Relaxed crystal structures

Bi2Ge3Te6 (R3m), relaxed in vdW-DF-cx:
{"group": "R3m", "cell": {"a": 4.24, "c": 62.981}, "sites": [["Bi", "3a", 0, 0, 0], ["Bi", "3a", 0, 0, 0.2665], ["Ge", "3a", 0, 0, 0.4508], ["Ge", "3a", 0, 0, 0.5381], ["Ge", "3a", 0, 0, 0.7283], ["Te", "3a", 0, 0, 0.0843], ["Te", "3a", 0, 0, 0.1824], ["Te", "3a", 0, 0, 0.3628], ["Te", "3a", 0, 0, 0.6336], ["Te", "3a", 0, 0, 0.8064], ["Te", "3a", 0, 0, 0.9042]]}

NbGa3 (I4/mmm), relaxed in vdW-DF-cx:
{"group": "I4/mmm", "cell": {"a": 3.785, "c": 8.711}, "sites": [["Nb", "2a", 0, 0, 0], ["Ga", "2b", 0, 0, 0.5], ["Ga", "4d", 0, 0.5, 0.25]]}

SrMg3Ga2 (C2/m), relaxed in vdW-DF-cx:
{"group": "C2/m", "cell": {"a": 16.497, "b": 4.534, "c": 8.515, "beta": 115.67}, "sites": [["Sr", "4i", 0.1492, 0, 0.0705], ["Mg", "4i", 0.0401, 0, 0.3635], ["Mg", "4i", 0.3173, 0, 0.5497], ["Mg", "4i", 0.4003, 0, 0.2997], ["Ga", "4i", 0.193, 0, 0.6962], ["Ga", "4i", 0.4802, 0, 0.8437]]}

SrMg3Ga2 (P6/mmm), relaxed in vdW-DF-cx:
{"group": "P6/mmm", "cell": {"a": 6.115, "c": 4.467}, "sites": [["Sr", "1a", 0, 0, 0], ["Ga", "2c", "1/3", "2/3", 0], ["Mg", "3g", 0.5, 0, 0.5]]}

Sc4In3Al (P4/mmm), relaxed in vdW-DF-cx:
{"group": "P4/mmm", "cell": {"a": 3.147, "c": 16.958}, "sites": [["Sc", "2g", 0, 0, 0.1282], ["Sc", "2g", 0, 0, 0.3845], ["In", "1c", 0.5, 0.5, 0], ["In", "2h", 0.5, 0.5, 0.2552], ["Al", "1d", 0.5, 0.5, 0.5]]}

Sc4In3Al (P4/mmm), relaxed in LDA:
{"group": "P4/mmm", "cell": {"a": 3.14, "c": 16.323}, "sites": [["Sc", "2g", 0, 0, 0.1277], ["Sc", "2g", 0, 0, 0.3833], ["In", "1c", 0.5, 0.5, 0], ["In", "2h", 0.5, 0.5, 0.2546], ["Al", "1d", 0.5, 0.5, 0.5]]}

Ca5Si7 (P-62m), relaxed in vdW-DF-cx:
{"group": "P-62m", "cell": {"a": 8.773, "c": 3.96}, "sites": [["Ca", "2c", "1/3", "2/3", 0], ["Ca", "3g", 0.2523, 0, 0.5], ["Si", "1a", 0, 0, 0], ["Si", "3f", 0.7297, 0, 0], ["Si", "3g", 0.579, 0, 0.5]]}

Ca5Si7 (Cmcm), relaxed in vdW-DF-cx:
{"group": "Cmcm", "cell": {"a": 4.412, "b": 60.611, "c": 3.879}, "sites": [["Ca", "4c", 0, 0.4702, 0.25], ["Ca", "4c", 0, 0.5837, 0.25], ["Ca", "4c", 0, 0.8777, 0.25], ["Ca", "4c", 0, 0.1765, 0.25], ["Ca", "4c", 0, 0.7692, 0.25], ["Si", "4c", 0, 0.0104, 0.25], ["Si", "4c", 0, 0.0493, 0.25], ["Si", "4c", 0, 0.9277, 0.25], ["Si", "4c", 0, 0.6342, 0.25], ["Si", "4c", 0, 0.3429, 0.25], ["Si", "4c", 0, 0.304, 0.25], ["Si", "4c", 0, 0.7188, 0.25]]}

BaMg6Zn2 (P4/mmm), relaxed in vdW-DF-cx:
{"group": "P4/mmm", "cell": {"a": 4.617, "c": 10.288}, "sites": [["Ba", "1a", 0, 0, 0], ["Mg", "1b", 0, 0, 0.5], ["Mg", "1d", 0.5, 0.5, 0.5], ["Mg", "4i", 0, 0.5, 0.2877], ["Zn", "2h", 0.5, 0.5, 0.128]]}

BaMg6Zn2 (P2/m), relaxed in vdW-DF-cx:
{"group": "P2/m", "cell": {"a": 6.096, "b": 4.659, "c": 8.067, "beta": 97.29}, "sites": [["Ba", "1a", 0, 0, 0], ["Mg", "1e", 0.5, 0.5, 0], ["Mg", "1c", 0, 0, 0.5], ["Mg", "2n", 0.3178, 0.5, 0.3405], ["Mg", "2n", 0.8177, 0.5, 0.3046], ["Zn", "2m", 0.5572, 0, 0.2509]]}
